Relaxed surfaces of Li4CaSi2S2 (P-3m1)

Miller indices refer to the conventional cell with roughly a = 4.0 Å, c = 12.1 Å. A slab's termination, or an adsorbate's site, needn't be the most stable one. Unless it was free, the lattice is the bulk crystal's, which may come from another functional.

A (0001) slab (1 Ca, 4 Li, 2 S and 2 Si atoms), relaxed in r2SCAN with the first 3 atoms held:
9
Lattice="3.9045 0 0 -1.9522 3.3814 0 0 0 25.6639" pbc="T T F"
Li 1.952 1.127 11.479
Li 0 2.254 13.027
S 1.952 1.127 13.901
Li 0 2.254 7.472
Si 1.952 1.127 8.977
Si 0 2.254 10.01
Ca 0 0 15.589
S 0 2.254 17.303
Li 1.952 1.127 18.031

A (01-11) slab (4 Ca, 16 Li, 8 S and 8 Si atoms), relaxed in r2SCAN:
36
Lattice="3.9045 0 0 -1.9522 12.6524 0 0 0 27.7695" pbc="T T F"
Li 1.952 3.614 7.652
S 0 4.861 8.241
Si 1.952 1.021 8.75
Ca 1.952 6.745 8.917
Li 0 11.045 8.914
Li 0 2.603 9.186
S 0 8.692 9.508
Si 0 0.043 9.777
Li 1.952 9.815 10.454
Li 0 4.698 10.683
Si 0 1.674 11.647
S 1.952 5.781 11.552
Li 1.952 3.391 12.162
Ca 0 7.715 12.202
Li 1.952 11.908 12.316
S 1.952 9.598 12.912
Si 1.952 0.967 13.007
Li 0 10.737 13.806
Li 1.952 5.53 13.963
Si 1.952 2.648 14.763
S 0 6.669 14.858
Li 0 4.359 15.453
Li 1.952 0.224 15.608
Ca 1.952 8.552 15.568
Si 0 1.941 16.123
S 0 10.486 16.218
Li 1.952 11.569 17.086
Li 0 6.452 17.315
Si 0 3.571 17.993
S 1.952 7.575 18.261
Li 0 1.012 18.583
Li 1.952 5.222 18.855
Ca 0 9.522 18.853
Si 1.952 2.594 19.02
S 1.952 11.406 19.529
Li 1.952 0.001 20.117

A (01-14) slab (5 Ca, 20 Li, 10 S and 10 Si atoms), relaxed in r2SCAN with the first 18 atoms held:
45
Lattice="3.9045 0 0 0 18.2096 0 0 0 26.4772" pbc="T T F"
S 1.952 11.073 12.038
Li 0 12.495 12.144
Si 1.952 17.019 12.175
Ca 0 9.105 12.538
Li 0 15.206 12.503
Li 0 3.003 12.574
Si 1.952 1.19 12.901
Li 0 5.714 12.933
S 1.952 7.136 13.039
S 0 13.585 14.302
Si 0 1.321 14.439
Li 1.952 15.007 14.408
Li 1.952 5.515 14.838
Ca 1.952 11.616 14.802
Li 1.952 17.718 14.767
Si 0 3.702 15.165
Li 1.952 8.226 15.197
S 0 9.648 15.302
S 1.952 5.907 7.524
Li 0 7.264 7.65
Li 0 12.966 7.764
Ca 0 4.034 8.023
Li 0 16.112 8.067
S 1.952 2.042 8.442
Li 0 0.805 8.505
Si 1.952 14.415 8.504
S 0 8.528 9.753
Li 1.952 9.84 9.888
Si 0 14.548 10.02
Ca 1.952 6.546 10.243
Li 1.952 0.472 10.288
Li 1.952 12.824 10.409
Li 1.952 3.161 10.63
Si 0 16.894 10.648
S 0 4.572 10.787
Li 0 17.469 16.537
Si 1.952 3.746 16.627
S 1.952 16.177 16.602
Li 0 7.685 16.974
Ca 0 14.208 17.034
Li 0 2.343 17.413
Si 1.952 6.11 17.365
Li 0 11.016 17.422
S 1.952 12.311 17.516
Si 0 4.928 18.054

A (01-12) slab (4 Ca, 16 Li, 8 S and 8 Si atoms), relaxed in r2SCAN with the first 13 atoms held:
36
Lattice="3.9045 0 0 0 13.9422 0 0 0 26.8459" pbc="T T F"
Li 0 0.451 11.685
Si 1.952 2.272 11.964
Li 1.952 6.916 11.966
S 0 8.227 12.528
Ca 1.952 10.251 12.694
S 0 12.276 12.86
Si 1.952 4.288 13.424
Li 1.952 13.586 13.422
Li 0 6.109 13.703
Li 1.952 2.092 14.642
Si 0 3.913 14.921
Li 0 8.557 14.923
S 1.952 9.867 15.485
Li 0 2.798 7.7
Si 1.952 1.266 7.903
Li 1.952 12.703 8.685
Si 0 0.57 9.114
Li 0 5.375 9.129
S 1.952 6.597 9.509
Ca 0 8.588 9.755
S 1.952 10.585 9.827
Si 0 2.644 10.455
Li 0 11.894 10.475
Li 1.952 4.456 10.709
Ca 0 11.935 15.705
S 1.952 0.02 15.828
Si 0 5.944 16.314
Li 0 1.296 16.461
Li 1.952 7.652 16.502
Li 0 3.655 17.523
Si 1.952 5.327 17.597
Li 1.952 10.498 17.992
S 0 11.717 18.474
Ca 1.952 13.681 18.651
S 0 1.724 18.902
Li 1.952 3.05 19.246
